Relaxed point defects in TaMoB2 (Amm2)

Each is one defect in a periodic cell, named by the atoms that it adds and removes. Nearby atoms may have rearranged, and its site needn't be the most stable one. Unless it was free, the lattice is the bulk crystal's, which may come from another functional.

One B vacancy (B35Mo18Ta18), relaxed in r2SCAN:
71
Lattice="3.1174 3.2247 -8.557 0 9.6741 0 9.3521 -3.2247 0" pbc="T T T"
B 7.791 1.611 -8.056
B 10.908 1.61 -8.051
B 4.676 4.837 -8.053
B 7.794 4.838 -8.051
B 4.674 8.058 -8.053
B 7.789 8.059 -8.051
B 10.911 8.063 -8.052
B 4.675 11.287 -8.057
B 10.912 4.836 -8.049
Ta 3.118 3.225 -7.303
Ta 6.229 3.225 -7.305
Ta 9.353 3.221 -7.302
Ta 3.115 6.442 -7.297
Ta 6.232 6.446 -7.3
Ta 9.357 6.454 -7.298
Ta 3.118 9.682 -7.302
Ta 6.229 9.678 -7.304
Ta 9.355 9.674 -7.303
Mo 4.689 1.604 -5.514
Mo 7.794 1.612 -5.514
Mo 10.9 1.62 -5.513
Mo 4.692 4.847 -5.512
Mo 7.805 4.835 -5.511
Mo 10.917 4.837 -5.511
Mo 4.672 8.061 -5.511
Mo 7.784 8.065 -5.511
Mo 10.899 8.054 -5.513
B 9.378 0.001 -4.806
B 6.211 3.225 -4.806
B 9.36 3.219 -4.805
B 3.119 6.412 -4.801
B 6.23 6.445 -4.801
B 9.36 6.455 -4.803
B 3.118 9.711 -4.802
B 6.228 9.679 -4.805
B 7.788 -0.002 -3.776
B 1.545 3.224 -3.766
B 4.687 3.224 -3.765
B 7.794 3.225 -3.776
B 1.559 6.445 -3.772
B 4.674 6.445 -3.772
B 7.792 6.449 -3.773
B 1.557 9.676 -3.772
B 4.673 9.676 -3.773
Ta 3.115 1.648 -3.051
Ta 3.118 4.801 -3.051
Ta 9.345 -1.609 -3.026
Ta 6.236 1.616 -3.024
Ta 9.347 1.611 -3.024
Ta 6.242 4.836 -3.025
Ta 9.355 4.838 -3.027
Ta 3.116 8.062 -3.032
Ta 6.23 8.062 -3.027
Mo 4.675 0.01 -1.244
Mo 7.795 0.001 -1.237
Mo 1.554 3.227 -1.233
Mo 4.682 3.225 -1.233
Mo 7.795 3.225 -1.236
Mo 1.561 6.437 -1.245
Mo 4.674 6.439 -1.243
Mo 7.793 6.449 -1.237
Mo 1.563 9.685 -1.246
B 6.231 -1.612 -0.518
B 9.353 -1.611 -0.514
B 3.119 1.621 -0.523
B 6.237 1.613 -0.515
B 9.353 1.612 -0.514
B 3.116 4.83 -0.523
B 6.236 4.837 -0.515
B 9.358 4.838 -0.517
B 3.117 8.062 -0.525
